Relaxed structures: R-3m RbDyS2(10-14) on R3m KNO3(11-20)

2 cells of RbDyS2(10-14) on 3 of KNO3(11-20), with [1-210] along [1-10-1]; the film is strained by +4.9% and +2.4% in the plane and −1.3% along its normal. The learned potential PET-MAD placed the film on the substrate, for up to three pairs of terminations. DFT then relaxed up to 6 Å on each side of the interface, with the rest of the substrate held and the rest of the film rigid, and the same atoms of each slab alone.

The interface (14 Dy, 21 K, 21 N, 63 O, 14 Rb and 28 S atoms), relaxed in r2SCAN+rVV10:
161
Lattice="4.1699 0 0 -0.4121 18.5978 0 0 0 51.84" pbc="T T F"
O 3.28 4.579 6.737
O 0.363 10.778 6.737
O 1.616 16.977 6.737
K 4.117 0.008 7.598
O 3.956 2.702 7.591
K 1.2 6.207 7.598
O 1.038 8.901 7.591
K 2.452 12.407 7.598
O 2.291 15.1 7.591
N 3.261 3.734 7.661
N 0.344 9.934 7.661
N 1.596 16.133 7.661
O 2.562 3.95 8.684
O 3.814 10.15 8.684
O 0.897 16.349 8.684
O 1.946 0.816 9.248
O 3.199 7.015 9.248
O 0.282 13.214 9.248
N 2.418 0.388 10.325
K 0.573 3.033 10.331
O 0.461 5.784 10.312
N 3.671 6.587 10.325
K 1.825 9.232 10.331
O 1.714 11.983 10.312
N 0.753 12.786 10.325
K 3.078 15.431 10.331
O 2.966 18.183 10.312
O 1.962 0.8 11.416
O 3.215 6.999 11.416
O 0.297 13.198 11.416
O 2.593 3.922 11.988
O 3.846 10.122 11.988
O 0.928 16.321 11.988
O 4.017 2.677 13.081
N 3.058 3.496 13.081
K 1.193 6.131 13.081
O 1.1 8.876 13.081
N 0.14 9.695 13.081
K 2.446 12.33 13.081
O 2.352 15.075 13.081
N 1.393 15.894 13.081
K 3.698 18.529 13.081
O 2.593 3.922 14.173
O 3.846 10.122 14.173
O 0.928 16.321 14.173
O 1.967 0.823 14.707
O 3.219 7.022 14.707
O 0.302 13.221 14.707
N 2.432 0.396 15.799
K 0.567 3.031 15.799
O 0.473 5.776 15.799
N 3.684 6.596 15.799
K 1.819 9.231 15.799
O 1.726 11.976 15.799
N 0.767 12.795 15.799
K 3.072 15.43 15.799
O 2.979 18.175 15.799
O 1.967 0.823 16.891
O 3.219 7.022 16.891
O 0.302 13.221 16.891
O 2.593 3.922 17.425
O 3.846 10.122 17.425
O 0.928 16.321 17.425
O 4.017 2.677 18.517
N 3.058 3.496 18.517
K 1.193 6.131 18.517
O 1.1 8.876 18.517
N 0.14 9.695 18.517
K 2.446 12.33 18.517
O 2.352 15.075 18.517
N 1.393 15.894 18.517
K 3.698 18.529 18.517
O 2.593 3.922 19.609
O 3.846 10.122 19.609
O 0.928 16.321 19.609
O 1.936 0.825 20.16
O 3.205 7.045 20.187
O 0.37 13.172 20.187
K 0.58 3.083 21.223
K 3.034 15.447 21.205
N 2.356 0.412 21.269
O 0.476 5.823 21.259
N 3.671 6.609 21.271
K 1.879 9.242 21.313
O 1.824 12.01 21.311
N 0.881 12.836 21.28
O 2.878 18.177 21.313
O 1.864 0.865 22.33
O 0.482 13.367 22.344
O 3.189 6.997 22.36
O 2.643 3.982 22.845
O 0.711 16.513 22.826
O -0.14 9.874 23.187
O 4.047 2.662 23.847
O 2.201 15.305 23.829
N 1.392 16.238 23.833
N 3.027 3.393 23.887
K 3.872 0.034 24.079
K 1.145 6.03 24.058
K 2.786 12.685 24.065
N 0.53 9.906 24.248
O 0.943 8.837 24.764
O 0.792 11.008 24.779
O 1.271 16.985 24.859
O 2.426 3.568 24.963
S 3.237 6.36 26.649
Rb 0.59 3.139 26.92
S 3.266 15.028 27.002
Dy 1.158 8.095 27.179
Rb 1.136 12.432 27.247
S 3.607 0.106 27.265
Dy 1.159 16.803 27.274
S 3.232 9.914 27.4
Rb 3.322 5.148 29.918
S 1.175 7.912 29.86
S 1.082 17.121 29.941
Dy 3.544 0.412 30.02
Dy 3.263 9.798 30.094
Rb 3.215 14.358 30.134
S 1.435 2.301 30.181
S 1.176 11.646 30.308
S 3.509 0.457 32.806
S 3.303 9.755 32.806
Dy 1.401 2.352 33.006
Rb 1.297 7.004 33.01
Dy 1.194 11.651 33.006
Rb 1.091 16.303 33.01
S 3.461 4.249 33.212
S 3.255 13.548 33.212
S 1.382 2.363 35.751
S 1.176 11.662 35.751
Dy 3.443 4.258 35.951
Rb 3.339 8.91 35.955
Dy 3.237 13.557 35.951
Rb 3.133 18.209 35.955
S 1.334 6.155 36.157
S 1.128 15.454 36.157
S 3.425 4.269 38.696
S 3.219 13.568 38.696
Rb 1.418 1.517 38.9
Dy 1.316 6.164 38.897
Rb 1.212 10.816 38.9
Dy 1.11 15.463 38.897
S 3.377 8.062 39.103
S 3.171 17.36 39.103
S 1.315 6.181 41.681
S 1.109 15.48 41.681
Rb 3.48 3.479 41.87
Dy 3.387 8.034 41.869
Rb 3.274 12.778 41.87
Dy 3.181 17.333 41.869
S 1.498 0.653 41.95
S 1.292 9.952 41.95
Dy 1.49 0.819 44.569
S 3.387 8.196 44.607
Dy 1.284 10.118 44.569
S 3.181 17.495 44.607
S 3.572 2.539 44.969
Rb 1.38 5.425 45.002
S 3.366 11.838 44.969
Rb 1.174 14.724 45.002

The strained slab of R-3m RbDyS2(10-14) alone (14 Dy, 14 Rb and 28 S atoms), relaxed in r2SCAN+rVV10:
56
Lattice="4.1699 0 0 -0.4121 18.5978 0 0 0 32" pbc="T T F"
Rb 1.34 3.118 6.951
S 3.31 6.022 7.013
Rb 1.135 12.418 6.953
S 3.104 15.321 7.013
S 3.498 0.355 7.36
Dy 1.22 7.742 7.407
S 3.294 9.654 7.361
Dy 1.015 17.041 7.407
S 1.215 7.906 10.011
S 1.009 17.205 10.011
Dy 3.495 0.518 10.096
Rb 3.404 5.073 10.102
Dy 3.292 9.817 10.096
Rb 3.203 14.37 10.102
S 1.399 2.365 10.278
S 1.194 11.664 10.278
S 3.506 0.49 12.856
S 3.3 9.789 12.856
Dy 1.397 2.385 13.056
Rb 1.293 7.037 13.06
Dy 1.191 11.684 13.056
Rb 1.087 16.336 13.06
S 3.458 4.282 13.262
S 3.252 13.581 13.262
S 1.379 2.396 15.801
S 1.173 11.695 15.801
Dy 3.44 4.291 16.002
Rb 3.336 8.943 16.005
Dy 3.234 13.59 16.002
Rb 3.13 18.242 16.005
S 1.331 6.189 16.208
S 1.125 15.487 16.208
S 3.421 4.302 18.747
S 3.216 13.601 18.747
Dy 1.313 6.197 18.947
Dy 1.107 15.496 18.947
Rb 1.415 1.55 18.951
Rb 1.209 10.849 18.951
S 3.373 8.095 19.153
S 3.167 17.393 19.153
S 1.312 6.214 21.732
S 1.106 15.513 21.732
Rb 3.476 3.512 21.92
Dy 3.384 8.068 21.92
Rb 3.27 12.811 21.92
Dy 3.178 17.366 21.92
S 1.495 0.686 22.001
S 1.289 9.985 22.001
Dy 1.487 0.852 24.619
Dy 1.28 10.151 24.619
S 3.384 8.229 24.657
S 3.178 17.528 24.657
S 3.569 2.572 25.02
S 3.363 11.871 25.02
Rb 1.377 5.458 25.053
Rb 1.171 14.757 25.053
